Relaxed crystal structures

Cu2GaAlS4 (I-4), relaxed in r2SCANh:
{"group": "I-4", "cell": {"a": 5.315, "c": 10.474}, "sites": [["Cu", "2a", 0, 0, 0], ["Al", "2b", 0, 0, 0.5], ["Cu", "2c", 0, 0.5, 0.25], ["Ga", "2d", 0, 0.5, 0.75], ["S", "8g", 0.2558, 0.2518, 0.124]]}

In2GaAlN4 (I-4), relaxed in r2SCANh:
{"group": "I-4", "cell": {"a": 4.726, "c": 9.248}, "sites": [["In", "2a", 0, 0, 0], ["Al", "2b", 0, 0, 0.5], ["In", "2c", 0, 0.5, 0.25], ["Ga", "2d", 0, 0.5, 0.75], ["N", "8g", 0.2916, 0.2554, 0.1224]]}

AlSi4C4N (I-4), relaxed in r2SCANh:
{"group": "I-4", "cell": {"a": 6.889, "c": 4.354}, "sites": [["Al", "2a", 0, 0, 0], ["N", "2c", 0, 0.5, 0.25], ["Si", "8g", 0.2014, 0.3996, -0.0045], ["C", "8g", 0.2104, 0.8942, 0.264]]}

Zn2AlNbN4 (I-4), relaxed in r2SCANh:
{"group": "I-4", "cell": {"a": 4.58, "c": 9.085}, "sites": [["Zn", "2a", 0, 0, 0], ["Al", "2b", 0, 0, 0.5], ["Zn", "2c", 0, 0.5, 0.25], ["Nb", "2d", 0, 0.5, 0.75], ["N", "8g", 0.2755, 0.2562, 0.1227]]}

CuAl2NbN4 (I-4), relaxed in r2SCANh:
{"group": "I-4", "cell": {"a": 4.547, "c": 8.797}, "sites": [["Cu", "2a", 0, 0, 0], ["Al", "2b", 0, 0, 0.5], ["Nb", "2c", 0, 0.5, 0.25], ["Al", "2d", 0, 0.5, 0.75], ["N", "8g", 0.2763, 0.2649, 0.131]]}

Zn2AlSbN4 (I-4), relaxed in r2SCANh:
{"group": "I-4", "cell": {"a": 4.615, "c": 9.079}, "sites": [["Zn", "2a", 0, 0, 0], ["Al", "2b", 0, 0, 0.5], ["Zn", "2c", 0, 0.5, 0.25], ["Sb", "2d", 0, 0.5, 0.75], ["N", "8g", 0.2709, 0.2594, 0.1204]]}

Zn2AlAsN4 (I-4), relaxed in r2SCANh:
{"group": "I-4", "cell": {"a": 4.511, "c": 8.685}, "sites": [["Zn", "2a", 0, 0, 0], ["Al", "2b", 0, 0, 0.5], ["Zn", "2c", 0, 0.5, 0.25], ["As", "2d", 0, 0.5, 0.75], ["N", "8g", 0.2883, 0.2408, 0.1276]]}

Cd2AlPN4 (I-4), relaxed in r2SCANh:
{"group": "I-4", "cell": {"a": 4.788, "c": 8.283}, "sites": [["Cd", "2a", 0, 0, 0], ["Al", "2b", 0, 0, 0.5], ["Cd", "2c", 0, 0.5, 0.25], ["P", "2d", 0, 0.5, 0.75], ["N", "8g", 0.3387, 0.2289, 0.1333]]}

CuAl2AsN4 (I-4), relaxed in r2SCANh:
{"group": "I-4", "cell": {"a": 4.363, "c": 8.886}, "sites": [["Cu", "2a", 0, 0, 0], ["Al", "2b", 0, 0, 0.5], ["As", "2c", 0, 0.5, 0.25], ["Al", "2d", 0, 0.5, 0.75], ["N", "8g", 0.2591, 0.2777, 0.1356]]}

CdAl2GeN4 (I-4), relaxed in r2SCANh:
{"group": "I-4", "cell": {"a": 4.525, "c": 9.035}, "sites": [["Cd", "2a", 0, 0, 0], ["Al", "2b", 0, 0, 0.5], ["Ge", "2c", 0, 0.5, 0.25], ["Al", "2d", 0, 0.5, 0.75], ["N", "8g", 0.2768, 0.2832, 0.1385]]}

Ga4AlN5 (I-4), relaxed in r2SCANh:
{"group": "I-4", "cell": {"a": 7.053, "c": 4.461}, "sites": [["Al", "2a", 0, 0, 0], ["N", "2c", 0, 0.5, 0.25], ["Ga", "8g", 0.2011, 0.3994, -0.0002], ["N", "8g", 0.1956, 0.9028, 0.2433]]}

Cd2AlPN4 (I-42m), relaxed in r2SCANh:
{"group": "I-42m", "cell": {"a": 4.359, "c": 10.022}, "sites": [["Al", "2a", 0, 0, 0], ["P", "2b", 0, 0, 0.5], ["Cd", "4d", 0, 0.5, 0.25], ["N", "8i", 0.2741, 0.2741, 0.0912]]}

Cd2AlPN4 (P-42m), relaxed in r2SCANh:
{"group": "P-42m", "cell": {"a": 4.352, "c": 5.02}, "sites": [["Al", "1a", 0, 0, 0], ["P", "1d", 0.5, 0.5, 0], ["Cd", "2f", 0.5, 0, 0.5], ["N", "4n", 0.2731, 0.2731, 0.1814]]}
